Relaxed structures from a DFT study of these cases:
- butylphosphonic acid adsorbed on Si(100)-(2×1), with one H on each dimer atom
- the reaction Si-H* + BuPO3H2 → Si-O2P(OH)Bu* + H2 (BuPO3H2 = butylphosphonic acid) on Si(100)-(2×1), with one H on each dimer atom
- the reaction BuPO3H2 → O2P(OH)Bu* + H* (by O-H scission, opening one of the surface's Si-Si bonds; BuPO3H2 = butylphosphonic acid) on Si(100)-(2×1), with one H on each dimer atom

They can include metastable forms and reference structures, such as a clean host or a free molecule. Learned potentials proposed many of the starting structures, and made any amorphous part.

A slab (C4H35O3PSi56), relaxed in r2SCAN+rVV10 with the first 32 atoms held:
99
Lattice="10.8715 0 0 0 10.8715 0 0 0 32.5" pbc="T T F"
H 0.806 0.806 6.006
H 6.239 0.804 6
H 1.912 1.912 6.006
H 7.35 1.914 6
H 3.524 3.524 6.006
H 8.957 3.522 6
H 4.63 4.63 6.006
H 10.068 4.632 6
H 0.804 6.239 6
H 6.242 6.242 6.006
H 7.348 7.348 6.006
H 1.914 7.35 6
H 3.522 8.957 6
H 8.959 8.959 6.006
H 4.632 10.068 6
H 10.066 10.066 6.006
Si 0 0 6.928
Si 5.436 0 6.928
Si 2.718 2.718 6.928
Si 8.154 2.718 6.928
Si 0 5.436 6.928
Si 5.436 5.436 6.928
Si 2.718 8.154 6.928
Si 8.154 8.154 6.928
Si 4.077 1.359 8.287
Si 9.513 1.359 8.287
Si 1.359 4.077 8.287
Si 6.795 4.077 8.287
Si 4.077 6.795 8.287
Si 9.513 6.795 8.287
Si 1.359 9.513 8.287
Si 6.795 9.513 8.287
Si 8.133 0.022 9.643
Si 5.457 2.698 9.643
Si 10.85 2.74 9.643
Si 8.176 5.414 9.643
Si 2.695 5.462 9.644
Si 0.026 8.131 9.644
Si 5.411 8.176 9.644
Si 2.74 10.846 9.644
Si 1.356 1.353 10.918
Si 4.08 4.084 10.919
Si 6.79 6.792 10.918
Si 9.52 9.516 10.919
Si 6.794 1.359 11.077
Si 9.516 4.081 11.08
Si 1.366 6.803 11.087
Si 4.066 9.502 11.085
Si 2.717 2.72 12.221
Si 5.425 5.449 12.247
Si 8.156 8.152 12.223
Si 0.013 10.86 12.247
Si 8.155 2.72 12.472
Si 0.006 5.443 12.479
Si 2.716 8.151 12.512
Si 5.429 10.865 12.468
Si 9.584 1.287 13.711
Si 4.005 1.433 13.705
Si 1.441 4.007 13.714
Si 6.722 4.15 13.713
Si 9.442 6.877 13.719
Si 6.87 9.441 13.705
Si 4.14 6.718 13.766
Si 1.283 9.576 13.766
Si 2.198 0.535 14.917
Si 0.496 2.227 14.924
Si 4.94 3.208 14.927
Si 3.236 4.899 14.949
Si 7.657 5.938 14.928
Si 5.964 7.642 14.922
Si 8.643 10.377 14.929
Si 10.337 8.674 14.95
O 2.618 8.057 16.171
H 2.57 0.268 16.344
H 0.139 2.59 16.328
H 5.318 2.819 16.32
H 8.019 5.58 16.333
H 5.673 8.047 16.337
H 8.253 10.754 16.321
H 2.871 5.187 16.359
H 10.629 8.304 16.361
H 0.644 6.129 17.138
H 9.691 4.349 17.555
H 4.713 7.045 17.644
P 2.802 8.018 17.636
H 3.134 10.129 17.585
C 0.801 6.173 18.221
O 3.902 7 18.17
O 3.278 9.42 18.233
H 0.63 8.326 18.448
H 1.532 5.394 18.458
C 9.836 4.485 18.629
H 9.616 6.631 18.633
C 1.375 7.538 18.601
C 10.357 5.881 18.934
H 10.542 3.721 18.963
H 8.879 4.296 19.119
H 1.659 7.57 19.656
H 10.495 6 20.014

A slab (C4H35O3PSi56), relaxed in r2SCAN+rVV10 with the first 32 atoms held:
99
Lattice="10.8715 0 0 0 10.8715 0 0 0 32.5" pbc="T T F"
H 0.806 0.806 6.006
H 6.239 0.804 6
H 1.912 1.912 6.006
H 7.35 1.914 6
H 3.524 3.524 6.006
H 8.957 3.522 6
H 4.63 4.63 6.006
H 10.068 4.632 6
H 0.804 6.239 6
H 6.242 6.242 6.006
H 7.348 7.348 6.006
H 1.914 7.35 6
H 3.522 8.957 6
H 8.959 8.959 6.006
H 4.632 10.068 6
H 10.066 10.066 6.006
Si 0 0 6.928
Si 5.436 0 6.928
Si 2.718 2.718 6.928
Si 8.154 2.718 6.928
Si 0 5.436 6.928
Si 5.436 5.436 6.928
Si 2.718 8.154 6.928
Si 8.154 8.154 6.928
Si 4.077 1.359 8.287
Si 9.513 1.359 8.287
Si 1.359 4.077 8.287
Si 6.795 4.077 8.287
Si 4.077 6.795 8.287
Si 9.513 6.795 8.287
Si 1.359 9.513 8.287
Si 6.795 9.513 8.287
Si 8.132 0.02 9.643
Si 5.457 2.695 9.644
Si 10.849 2.745 9.643
Si 8.18 5.414 9.644
Si 2.69 5.459 9.642
Si 0.022 8.129 9.645
Si 5.416 8.176 9.643
Si 2.741 10.851 9.644
Si 1.363 1.368 10.917
Si 4.067 4.073 10.914
Si 6.805 6.801 10.92
Si 9.508 9.505 10.921
Si 6.796 1.357 11.079
Si 9.522 4.086 11.087
Si 1.349 6.786 11.087
Si 4.078 9.512 11.08
Si 0.002 0.002 12.217
Si 2.707 2.73 12.25
Si 5.434 5.435 12.211
Si 8.169 8.14 12.257
Si 8.159 2.721 12.47
Si 10.867 5.44 12.515
Si 2.713 8.15 12.47
Si 5.44 10.868 12.481
Si 9.59 1.284 13.708
Si 4.004 1.43 13.717
Si 6.719 4.155 13.695
Si 4.157 6.722 13.702
Si 6.872 9.436 13.728
Si 1.28 9.587 13.704
Si 1.424 4.008 13.766
Si 9.442 6.862 13.781
Si 2.22 0.487 14.93
Si 0.516 2.183 14.936
Si 4.949 3.215 14.925
Si 3.257 4.921 14.919
Si 7.622 5.93 14.943
Si 5.934 7.643 14.936
Si 10.373 8.68 14.948
Si 8.666 10.375 14.934
O 10.801 5.495 16.19
H 2.589 0.105 16.327
H 5.331 2.854 16.324
H 2.981 5.341 16.332
H 7.902 5.497 16.338
H 5.533 8.009 16.328
H 10.795 8.398 16.348
H 8.302 10.78 16.327
H 0.141 2.482 16.354
H 8.832 7.462 17.38
H 9.622 3.428 17.568
H 1.945 4.752 17.57
P 10.742 5.26 17.647
H 7.16 9.32 17.979
O 9.643 4.214 18.13
O 1.236 4.671 18.227
C 8.981 7.277 18.449
H 0.277 7.409 18.465
H 8.215 6.554 18.744
C 10.366 6.673 18.678
H 9.524 9.312 18.858
C 7.381 9.143 19.034
C 8.785 8.583 19.209
H 6.631 8.444 19.413
H 7.257 10.089 19.563
H 10.493 6.365 19.72
H 8.994 8.421 20.272

A slab (C4H35O3PSi56), relaxed in r2SCAN+rVV10 with the first 32 atoms held:
99
Lattice="10.8715 0 0 0 10.8715 0 0 0 32.5" pbc="T T F"
H 0.806 0.806 6.006
H 6.239 0.804 6
H 1.912 1.912 6.006
H 7.35 1.914 6
H 3.524 3.524 6.006
H 8.957 3.522 6
H 4.63 4.63 6.006
H 10.068 4.632 6
H 0.804 6.239 6
H 6.242 6.242 6.006
H 7.348 7.348 6.006
H 1.914 7.35 6
H 3.522 8.957 6
H 8.959 8.959 6.006
H 4.632 10.068 6
H 10.066 10.066 6.006
Si 0 0 6.928
Si 5.436 0 6.928
Si 2.718 2.718 6.928
Si 8.154 2.718 6.928
Si 0 5.436 6.928
Si 5.436 5.436 6.928
Si 2.718 8.154 6.928
Si 8.154 8.154 6.928
Si 4.077 1.359 8.287
Si 9.513 1.359 8.287
Si 1.359 4.077 8.287
Si 6.795 4.077 8.287
Si 4.077 6.795 8.287
Si 9.513 6.795 8.287
Si 1.359 9.513 8.287
Si 6.795 9.513 8.287
Si 8.133 0.023 9.643
Si 5.458 2.698 9.644
Si 10.85 2.74 9.643
Si 8.175 5.414 9.643
Si 2.695 5.461 9.645
Si 0.026 8.131 9.644
Si 5.41 8.176 9.643
Si 2.741 10.846 9.643
Si 1.356 1.353 10.917
Si 4.08 4.084 10.92
Si 6.789 6.792 10.917
Si 9.52 9.516 10.918
Si 6.794 1.36 11.079
Si 9.516 4.08 11.079
Si 1.366 6.802 11.088
Si 4.067 9.502 11.085
Si 2.718 2.716 12.223
Si 5.425 5.449 12.247
Si 8.155 8.153 12.219
Si 0.012 10.862 12.246
Si 8.158 2.721 12.475
Si 0.003 5.443 12.48
Si 2.715 8.153 12.51
Si 5.43 10.865 12.468
Si 9.588 1.287 13.715
Si 3.998 1.425 13.709
Si 1.432 3.997 13.713
Si 6.727 4.155 13.714
Si 9.437 6.877 13.717
Si 6.868 9.438 13.701
Si 4.149 6.729 13.764
Si 1.284 9.581 13.763
Si 2.207 0.519 14.943
Si 0.504 2.216 14.936
Si 4.947 3.201 14.919
Si 3.245 4.893 14.919
Si 7.651 5.948 14.932
Si 5.959 7.656 14.941
Si 10.338 8.674 14.942
Si 8.643 10.375 14.924
O 2.627 8.072 16.217
H 0.133 2.598 16.333
H 5.31 2.828 16.322
H 2.862 5.161 16.342
H 8.023 5.58 16.331
H 5.648 8.055 16.345
H 8.252 10.748 16.318
H 2.587 0.208 16.353
H 10.63 8.301 16.351
H 0.618 6.17 17.182
H 3.868 6.148 17.514
H 9.655 4.402 17.602
P 2.788 7.987 17.682
H 3.854 9.844 17.77
O 3.844 6.881 18.146
C 0.718 6.268 18.27
H 0.584 8.436 18.386
O 3.342 9.301 18.383
H 9.513 6.751 18.528
H 1.419 5.488 18.588
C 1.3 7.64 18.613
C 9.729 4.608 18.672
C 10.233 6.023 18.919
H 10.411 3.87 19.102
H 8.742 4.451 19.11
H 1.541 7.71 19.677
H 10.307 6.21 19.996

A slab (C4H35O3PSi56), relaxed in r2SCAN+rVV10 with the first 32 atoms held:
99
Lattice="10.8715 0 0 0 10.8715 0 0 0 32.5" pbc="T T F"
H 0.806 0.806 6.006
H 6.239 0.804 6
H 1.912 1.912 6.006
H 7.35 1.914 6
H 3.524 3.524 6.006
H 8.957 3.522 6
H 4.63 4.63 6.006
H 10.068 4.632 6
H 0.804 6.239 6
H 6.242 6.242 6.006
H 7.348 7.348 6.006
H 1.914 7.35 6
H 3.522 8.957 6
H 8.959 8.959 6.006
H 4.632 10.068 6
H 10.066 10.066 6.006
Si 0 0 6.928
Si 5.436 0 6.928
Si 2.718 2.718 6.928
Si 8.154 2.718 6.928
Si 0 5.436 6.928
Si 5.436 5.436 6.928
Si 2.718 8.154 6.928
Si 8.154 8.154 6.928
Si 4.077 1.359 8.287
Si 9.513 1.359 8.287
Si 1.359 4.077 8.287
Si 6.795 4.077 8.287
Si 4.077 6.795 8.287
Si 9.513 6.795 8.287
Si 1.359 9.513 8.287
Si 6.795 9.513 8.287
Si 8.132 0.021 9.643
Si 5.456 2.697 9.644
Si 10.849 2.744 9.643
Si 8.179 5.414 9.643
Si 2.693 5.458 9.645
Si 0.024 8.128 9.645
Si 5.414 8.176 9.643
Si 2.74 10.85 9.643
Si 1.362 1.365 10.917
Si 4.07 4.074 10.921
Si 6.799 6.797 10.917
Si 9.51 9.506 10.919
Si 6.797 1.361 11.078
Si 9.524 4.089 11.085
Si 1.352 6.787 11.088
Si 4.073 9.508 11.079
Si 0.003 0 12.221
Si 2.705 2.727 12.248
Si 5.435 5.438 12.225
Si 8.164 8.141 12.245
Si 8.162 2.727 12.468
Si 0.002 5.438 12.513
Si 2.712 8.146 12.48
Si 5.434 10.87 12.47
Si 9.587 1.288 13.704
Si 4.006 1.429 13.712
Si 6.723 4.151 13.708
Si 4.149 6.713 13.721
Si 6.866 9.441 13.708
Si 1.277 9.584 13.715
Si 1.436 4.012 13.767
Si 9.448 6.873 13.764
Si 2.224 0.488 14.93
Si 0.521 2.183 14.922
Si 4.95 3.209 14.926
Si 3.257 4.91 14.949
Si 7.625 5.953 14.927
Si 5.931 7.659 14.93
Si 10.347 8.696 14.942
Si 8.645 10.386 14.921
O 0.141 5.559 16.163
H 2.589 0.113 16.331
H 0.134 2.46 16.344
H 5.337 2.832 16.32
H 7.928 5.551 16.341
H 5.562 8.031 16.33
H 8.268 10.774 16.315
H 2.97 5.269 16.363
H 10.702 8.412 16.355
H 2.104 7.477 16.96
H 10.6 3.511 17.633
P 10.868 5.632 17.632
H 8.925 6.539 17.634
C 1.996 7.526 18.048
O 9.733 6.612 18.163
H 3.724 8.776 18.201
O 10.479 4.225 18.279
H 1.283 8.331 18.253
H 4.063 7.073 18.422
H 2.17 5.403 18.468
C 1.422 6.199 18.551
C 3.347 7.864 18.673
H 1.129 6.252 19.603
C 3.297 8.057 20.183
H 2.566 8.823 20.453
H 4.267 8.369 20.572
H 3.02 7.137 20.702

A slab (C4H35O3PSi56), relaxed in r2SCAN+rVV10 with the first 32 atoms held:
99
Lattice="10.8715 0 0 0 10.8715 0 0 0 32.5" pbc="T T F"
H 0.806 0.806 6.006
H 6.239 0.804 6
H 1.912 1.912 6.006
H 7.35 1.914 6
H 3.524 3.524 6.006
H 8.957 3.522 6
H 4.63 4.63 6.006
H 10.068 4.632 6
H 0.804 6.239 6
H 6.242 6.242 6.006
H 7.348 7.348 6.006
H 1.914 7.35 6
H 3.522 8.957 6
H 8.959 8.959 6.006
H 4.632 10.068 6
H 10.066 10.066 6.006
Si 0 0 6.928
Si 5.436 0 6.928
Si 2.718 2.718 6.928
Si 8.154 2.718 6.928
Si 0 5.436 6.928
Si 5.436 5.436 6.928
Si 2.718 8.154 6.928
Si 8.154 8.154 6.928
Si 4.077 1.359 8.287
Si 9.513 1.359 8.287
Si 1.359 4.077 8.287
Si 6.795 4.077 8.287
Si 4.077 6.795 8.287
Si 9.513 6.795 8.287
Si 1.359 9.513 8.287
Si 6.795 9.513 8.287
Si 8.131 0.026 9.644
Si 5.461 2.695 9.644
Si 10.845 2.741 9.644
Si 8.176 5.411 9.644
Si 2.698 5.458 9.643
Si 0.022 8.132 9.643
Si 5.414 8.174 9.644
Si 2.74 10.85 9.643
Si 1.352 1.356 10.916
Si 4.084 4.08 10.92
Si 6.792 6.789 10.921
Si 9.516 9.519 10.917
Si 6.804 1.369 11.087
Si 9.503 4.068 11.087
Si 1.357 6.792 11.079
Si 4.08 9.514 11.079
Si 10.861 0.009 12.244
Si 2.713 2.721 12.22
Si 8.152 8.158 12.224
Si 5.451 5.422 12.251
Si 5.445 0.005 12.474
Si 8.156 2.716 12.513
Si 10.866 5.429 12.474
Si 2.718 8.153 12.473
Si 3.999 1.434 13.702
Si 1.426 3.996 13.715
Si 4.15 6.722 13.712
Si 9.44 6.874 13.708
Si 6.878 9.446 13.719
Si 1.286 9.584 13.713
Si 9.585 1.283 13.761
Si 6.727 4.142 13.773
Si 2.224 0.499 14.925
Si 0.526 2.197 14.941
Si 4.893 3.232 14.929
Si 3.205 4.94 14.926
Si 7.637 5.977 14.926
Si 5.93 7.667 14.929
Si 10.373 8.65 14.933
Si 8.673 10.349 14.955
O 8.153 2.763 16.151
H 2.616 0.126 16.32
H 0.221 2.564 16.35
H 5.172 2.847 16.346
H 2.834 5.312 16.325
H 8.053 5.708 16.342
H 5.561 8.039 16.33
H 10.752 8.258 16.325
H 8.299 10.664 16.363
H 6.134 1.408 17.479
H 7.242 4.731 17.547
P 7.858 2.683 17.596
H 10.303 4.103 17.709
O 6.907 1.493 18.053
O 7.101 3.979 18.145
H 9.836 1.603 18.245
H 1.668 5.108 18.448
C 9.277 2.45 18.657
C 10.154 3.703 18.718
H 1.158 2.664 18.755
C 0.642 3.427 19.349
H 9.632 4.48 19.286
C 1.502 4.679 19.439
H 8.932 2.162 19.653
H 2.478 4.464 19.877
H 1.019 5.443 20.054
H 0.498 2.996 20.346

A slab (C4H35O3PSi56), relaxed in r2SCAN+rVV10 with the first 32 atoms held:
99
Lattice="10.8715 0 0 0 10.8715 0 0 0 32.5" pbc="T T F"
H 0.806 0.806 6.006
H 6.239 0.804 6
H 1.912 1.912 6.006
H 7.35 1.914 6
H 3.524 3.524 6.006
H 8.957 3.522 6
H 4.63 4.63 6.006
H 10.068 4.632 6
H 0.804 6.239 6
H 6.242 6.242 6.006
H 7.348 7.348 6.006
H 1.914 7.35 6
H 3.522 8.957 6
H 8.959 8.959 6.006
H 4.632 10.068 6
H 10.066 10.066 6.006
Si 0 0 6.928
Si 5.436 0 6.928
Si 2.718 2.718 6.928
Si 8.154 2.718 6.928
Si 0 5.436 6.928
Si 5.436 5.436 6.928
Si 2.718 8.154 6.928
Si 8.154 8.154 6.928
Si 4.077 1.359 8.287
Si 9.513 1.359 8.287
Si 1.359 4.077 8.287
Si 6.795 4.077 8.287
Si 4.077 6.795 8.287
Si 9.513 6.795 8.287
Si 1.359 9.513 8.287
Si 6.795 9.513 8.287
Si 8.132 0.022 9.643
Si 5.456 2.696 9.643
Si 10.85 2.743 9.644
Si 8.18 5.413 9.643
Si 2.693 5.459 9.644
Si 0.023 8.128 9.644
Si 5.414 8.176 9.643
Si 2.74 10.852 9.644
Si 1.362 1.365 10.921
Si 4.07 4.074 10.919
Si 6.802 6.799 10.916
Si 9.51 9.507 10.917
Si 6.797 1.362 11.079
Si 9.523 4.086 11.087
Si 1.35 6.785 11.087
Si 4.074 9.511 11.079
Si 5.44 5.434 12.219
Si 8.165 8.145 12.244
Si 0.002 10.867 12.223
Si 2.704 2.732 12.25
Si 5.437 0.001 12.473
Si 8.16 2.725 12.474
Si 10.87 5.438 12.513
Si 2.709 8.149 12.474
Si 9.586 1.28 13.707
Si 4.005 1.432 13.712
Si 6.727 4.158 13.713
Si 4.155 6.72 13.702
Si 6.869 9.442 13.713
Si 1.276 9.579 13.718
Si 1.428 4.012 13.772
Si 9.441 6.871 13.76
Si 2.224 0.487 14.928
Si 0.517 2.177 14.925
Si 4.949 3.214 14.926
Si 3.26 4.922 14.929
Si 7.628 5.956 14.94
Si 5.93 7.655 14.925
Si 8.652 10.376 14.934
Si 10.353 8.677 14.954
O 10.867 5.388 16.151
H 2.593 0.115 16.329
H 0.103 2.447 16.342
H 5.322 2.841 16.324
H 2.98 5.306 16.346
H 7.933 5.587 16.348
H 5.539 8.027 16.32
H 8.273 10.77 16.325
H 10.728 8.361 16.361
H 2.011 6.748 17.466
H 0.9 3.424 17.551
P 0.289 5.473 17.597
H 8.719 4.05 17.723
O 1.244 6.661 18.048
O 1.04 4.175 18.15
H 9.185 6.56 18.238
H 6.488 3.047 18.468
C 8.862 4.464 18.728
H 6.986 5.503 18.736
C 9.742 5.715 18.656
H 9.379 3.695 19.309
C 7.498 4.75 19.345
C 6.639 3.498 19.451
H 10.089 6.011 19.649
H 5.657 3.721 19.869
H 7.113 2.749 20.089
H 7.635 5.197 20.335

A slab (C4H33O3PSi56), relaxed in r2SCAN+rVV10 with the first 32 atoms held:
97
Lattice="10.8715 0 0 0 10.8715 0 0 0 32.5" pbc="T T F"
H 0.806 0.806 6.006
H 6.239 0.804 6
H 1.912 1.912 6.006
H 7.35 1.914 6
H 3.524 3.524 6.006
H 8.957 3.522 6
H 4.63 4.63 6.006
H 10.068 4.632 6
H 0.804 6.239 6
H 6.242 6.242 6.006
H 7.348 7.348 6.006
H 1.914 7.35 6
H 3.522 8.957 6
H 8.959 8.959 6.006
H 4.632 10.068 6
H 10.066 10.066 6.006
Si 0 0 6.928
Si 5.436 0 6.928
Si 2.718 2.718 6.928
Si 8.154 2.718 6.928
Si 0 5.436 6.928
Si 5.436 5.436 6.928
Si 2.718 8.154 6.928
Si 8.154 8.154 6.928
Si 4.077 1.359 8.287
Si 9.513 1.359 8.287
Si 1.359 4.077 8.287
Si 6.795 4.077 8.287
Si 4.077 6.795 8.287
Si 9.513 6.795 8.287
Si 1.359 9.513 8.287
Si 6.795 9.513 8.287
Si 8.127 0.025 9.64
Si 5.458 2.695 9.646
Si 10.85 2.744 9.644
Si 8.178 5.413 9.645
Si 2.696 5.452 9.643
Si 0.024 8.129 9.644
Si 5.413 8.18 9.642
Si 2.741 10.85 9.645
Si 1.363 1.365 10.92
Si 4.073 4.071 10.926
Si 6.793 6.797 10.915
Si 9.506 9.512 10.909
Si 6.798 1.362 11.084
Si 9.516 4.078 11.088
Si 1.358 6.784 11.08
Si 4.08 9.515 11.084
Si 10.854 0.013 12.216
Si 5.433 5.442 12.229
Si 8.155 8.152 12.233
Si 2.72 2.712 12.256
Si 5.438 0.006 12.486
Si 8.153 2.723 12.487
Si 0.006 5.43 12.497
Si 2.72 8.142 12.468
Si 9.59 1.291 13.731
Si 6.709 4.157 13.716
Si 4.141 6.71 13.729
Si 9.438 6.872 13.729
Si 6.877 9.444 13.722
Si 1.266 9.575 13.672
Si 4.022 1.437 13.752
Si 1.441 3.998 13.752
Si 2.196 0.471 14.89
Si 7.645 5.94 14.941
Si 5.943 7.647 14.922
Si 10.369 8.667 14.936
Si 8.664 10.369 14.947
Si 0.512 2.2 14.961
Si 4.951 3.228 14.978
Si 3.237 4.92 14.973
H 5.406 2.884 16.348
H 8.008 5.571 16.341
H 5.564 8.031 16.325
H 10.773 8.295 16.326
H 8.284 10.737 16.343
H 0.147 2.538 16.367
H 2.858 5.324 16.358
O 2.565 10.692 16.398
H 5.081 9.952 16.845
O 4.981 0.01 17.097
P 3.497 0.42 17.54
O 3.385 1.87 17.715
H 2.62 8.488 17.814
H 4.237 8.507 18.501
C 3.191 8.765 18.706
H 2.199 6.151 18.767
C 3.065 10.271 18.948
H 2.035 10.535 19.206
H 3.837 6.146 19.411
C 2.808 6.44 19.626
H 3.697 10.593 19.781
C 2.706 7.935 19.89
H 1.667 8.204 20.109
H 2.469 5.858 20.484
H 3.287 8.202 20.78

A slab (C4H33O3PSi56), relaxed in r2SCAN+rVV10 with the first 32 atoms held:
97
Lattice="10.8715 0 0 0 10.8715 0 0 0 32.5" pbc="T T F"
H 0.806 0.806 6.006
H 6.239 0.804 6
H 1.912 1.912 6.006
H 7.35 1.914 6
H 3.524 3.524 6.006
H 8.957 3.522 6
H 4.63 4.63 6.006
H 10.068 4.632 6
H 0.804 6.239 6
H 6.242 6.242 6.006
H 7.348 7.348 6.006
H 1.914 7.35 6
H 3.522 8.957 6
H 8.959 8.959 6.006
H 4.632 10.068 6
H 10.066 10.066 6.006
Si 0 0 6.928
Si 5.436 0 6.928
Si 2.718 2.718 6.928
Si 8.154 2.718 6.928
Si 0 5.436 6.928
Si 5.436 5.436 6.928
Si 2.718 8.154 6.928
Si 8.154 8.154 6.928
Si 4.077 1.359 8.287
Si 9.513 1.359 8.287
Si 1.359 4.077 8.287
Si 6.795 4.077 8.287
Si 4.077 6.795 8.287
Si 9.513 6.795 8.287
Si 1.359 9.513 8.287
Si 6.795 9.513 8.287
Si 8.131 0.023 9.642
Si 5.456 2.695 9.643
Si 10.85 2.742 9.645
Si 8.178 5.414 9.644
Si 2.695 5.457 9.643
Si 0.025 8.129 9.643
Si 5.413 8.178 9.644
Si 2.742 10.849 9.645
Si 1.363 1.363 10.92
Si 4.075 4.077 10.92
Si 6.794 6.796 10.917
Si 9.514 9.511 10.914
Si 6.793 1.358 11.078
Si 9.516 4.08 11.086
Si 1.36 6.791 11.083
Si 4.076 9.511 11.086
Si 10.87 0.003 12.227
Si 2.712 2.727 12.245
Si 5.432 5.44 12.231
Si 8.154 8.156 12.233
Si 5.437 0.001 12.482
Si 8.148 2.719 12.472
Si 0.005 5.438 12.494
Si 2.722 8.143 12.484
Si 9.585 1.292 13.708
Si 4.007 1.438 13.727
Si 1.435 4.006 13.749
Si 6.717 4.153 13.713
Si 4.149 6.706 13.736
Si 9.435 6.874 13.727
Si 6.869 9.434 13.725
Si 1.277 9.575 13.714
Si 2.187 0.51 14.904
Si 0.483 2.219 14.947
Si 4.935 3.232 14.948
Si 7.644 5.939 14.938
Si 5.942 7.643 14.944
Si 10.356 8.67 14.947
Si 8.656 10.379 14.933
Si 3.226 4.926 14.982
H 0.058 2.568 16.33
H 5.4 2.859 16.32
H 8.022 5.556 16.332
H 5.571 8.024 16.341
H 10.736 8.298 16.344
H 8.277 10.768 16.326
H 2.862 5.326 16.369
O 2.608 0.002 16.456
O 2.715 2.395 17.325
H 5.074 1.283 17.636
P 2.956 0.979 17.661
H 0.3 10.692 17.821
O 4.469 0.646 18.041
H 0.202 1.357 18.662
H 8.865 10.019 18.693
C 0.526 0.318 18.772
C 2.035 0.28 19.023
H 2.384 10.123 19.16
H 8.743 0.697 19.524
C 9.106 10.542 19.621
H 2.299 0.839 19.925
C 10.605 10.515 19.885
H 0.073 9.479 19.99
H 8.547 10.065 20.427
H 10.827 0.138 20.837

A slab (C4H35O3PSi56), relaxed in r2SCAN+rVV10 with the first 32 atoms held:
99
Lattice="10.8715 0 0 0 10.8715 0 0 0 32.5" pbc="T T F"
H 0.806 0.806 6.006
H 6.239 0.804 6
H 1.912 1.912 6.006
H 7.35 1.914 6
H 3.524 3.524 6.006
H 8.957 3.522 6
H 4.63 4.63 6.006
H 10.068 4.632 6
H 0.804 6.239 6
H 6.242 6.242 6.006
H 7.348 7.348 6.006
H 1.914 7.35 6
H 3.522 8.957 6
H 8.959 8.959 6.006
H 4.632 10.068 6
H 10.066 10.066 6.006
Si 0 0 6.928
Si 5.436 0 6.928
Si 2.718 2.718 6.928
Si 8.154 2.718 6.928
Si 0 5.436 6.928
Si 5.436 5.436 6.928
Si 2.718 8.154 6.928
Si 8.154 8.154 6.928
Si 4.077 1.359 8.287
Si 9.513 1.359 8.287
Si 1.359 4.077 8.287
Si 6.795 4.077 8.287
Si 4.077 6.795 8.287
Si 9.513 6.795 8.287
Si 1.359 9.513 8.287
Si 6.795 9.513 8.287
Si 2.734 0.001 9.641
Si 8.127 0.024 9.643
Si 0.001 2.733 9.645
Si 5.461 2.691 9.647
Si 8.162 5.419 9.642
Si 2.693 5.456 9.647
Si 0.021 8.13 9.642
Si 5.42 8.163 9.644
Si 4.069 4.064 10.923
Si 9.509 9.513 10.912
Si 1.39 1.386 10.968
Si 9.518 4.077 11.039
Si 6.773 6.77 10.955
Si 4.081 9.529 11.036
Si 6.796 1.358 11.091
Si 1.352 6.791 11.082
Si 10.87 0.006 12.224
Si 8.149 8.15 12.232
Si 2.76 2.749 12.327
Si 5.394 5.395 12.28
Si 8.193 2.726 12.449
Si 2.717 8.199 12.423
Si 10.844 5.419 12.463
Si 5.421 10.856 12.471
Si 9.608 1.292 13.723
Si 6.767 4.138 13.716
Si 4.123 6.785 13.68
Si 9.431 6.865 13.72
Si 6.873 9.44 13.72
Si 1.289 9.6 13.697
Si 4.014 1.388 13.791
Si 1.384 4.013 13.755
Si 5.928 7.653 14.926
Si 10.379 8.657 14.916
Si 8.68 10.359 14.922
Si 2.201 0.47 14.997
Si 0.51 2.192 14.994
Si 5.673 2.528 15.024
Si 2.676 5.517 15.006
Si 7.64 5.95 14.952
H 6.709 1.481 15.273
H 1.77 6.44 15.755
H 3.499 4.821 16.023
H 5.523 8.021 16.314
H 10.749 8.296 16.317
H 8.328 10.719 16.329
H 2.53 10.81 16.344
H 0.077 2.558 16.371
H 8.009 5.583 16.352
O 5.331 3.127 16.546
O 2.97 2.389 17.175
H 6.067 0.51 17.47
P 4.265 2.867 17.69
H 3.592 4.869 18.063
H 7.172 9.122 18.064
H 4.527 10.788 18.07
C 5.443 0.435 18.369
O 4.205 4.25 18.48
H 5.64 8.523 18.694
C 5.098 1.831 18.885
C 6.537 9.089 18.953
H 6.002 2.364 19.198
C 6.184 10.491 19.424
H 7.096 0.155 19.71
H 7.071 8.532 19.725
H 4.442 1.769 19.758
H 5.567 10.435 20.328
